Relaxed structures: P4mm BaTiO3(100) on I4/mmm Sr2ZnN2(001)

1 cell of BaTiO3(100) on 1 of Sr2ZnN2(001), with [001] along [010]; the film is strained by −3.4% and −4.9% in the plane and +8.3% along its normal. The learned potential PET-MAD placed the film on the substrate, for up to three pairs of terminations. DFT then relaxed up to 6 Å on each side of the interface, with the rest of the substrate held and the rest of the film rigid, and the same atoms of each slab alone.

The interface (5 Ba, 8 N, 15 O, 8 Sr, 5 Ti and 4 Zn atoms), relaxed in r2SCAN+rVV10:
45
Lattice="3.8412 0 0 0 3.8412 0 0 0 57.6" pbc="T T F"
Sr 0.005 0.002 6.746
N 1.924 1.92 7.036
Zn 1.922 1.922 8.856
N 1.92 1.92 10.68
Sr 3.837 0 10.862
Sr 1.921 1.921 13.207
N 0 0 13.403
Zn 0 0 15.229
N 0 0 17.055
Sr 1.921 1.921 17.251
Sr 0 0 19.598
N 1.921 1.921 19.795
Zn 1.921 1.921 21.621
N 1.921 1.921 23.447
Sr 0 0 23.643
Sr 1.921 1.919 26.009
N 0 3.84 26.141
Zn 0.001 3.834 27.961
N 0.002 3.826 29.736
Sr 1.923 1.906 30.218
O 0.002 1.905 31.932
O 1.923 3.826 31.932
Ti 0.002 3.825 32.082
O 0.002 3.825 33.948
Ba 1.923 1.904 34.156
O 0.002 1.904 36.145
O 1.923 3.826 36.145
Ti 0.003 3.824 36.321
O 0.001 3.825 38.157
Ba 1.927 1.9 38.41
O 1.917 0.019 40.409
O 3.836 1.921 40.407
Ti 0.01 3.802 40.652
O 0.001 3.825 42.464
Ba 1.927 1.9 42.717
O 1.917 0.019 44.715
O 3.836 1.921 44.714
Ti 0.01 3.802 44.959
O 0.004 3.82 46.823
Ba 1.925 1.896 46.882
O 0.005 1.899 48.958
Ti 0.001 3.817 49.044
O 1.925 3.82 48.958
O 0.002 3.818 50.938
Ba 1.924 1.898 50.965

The strained slab of P4mm BaTiO3(100) alone (5 Ba, 15 O and 5 Ti atoms), relaxed in r2SCAN+rVV10:
25
Lattice="3.8412 0 0 0 3.8412 0 0 0 33.6" pbc="T T F"
O 0.003 1.906 7.272
O 1.923 3.827 7.272
Ti 0.002 3.828 7.474
O 0.003 3.827 9.303
Ba 1.923 1.907 9.458
O 0.002 1.907 11.487
O 1.923 3.829 11.487
Ti 0.003 3.826 11.658
O 0 3.829 13.496
Ba 1.926 1.903 13.749
O 1.917 0.022 15.748
O 3.835 1.924 15.746
Ti 0.01 3.805 15.991
O 0 3.829 17.803
Ba 1.926 1.903 18.056
O 1.917 0.022 20.055
O 3.835 1.924 20.053
Ti 0.01 3.805 20.298
Ba 1.925 1.899 22.221
O 0.004 3.823 22.163
O 0.005 1.902 24.297
O 1.924 3.823 24.297
Ti 0 3.82 24.383
Ba 1.924 1.901 26.304
O 0.002 3.821 26.277
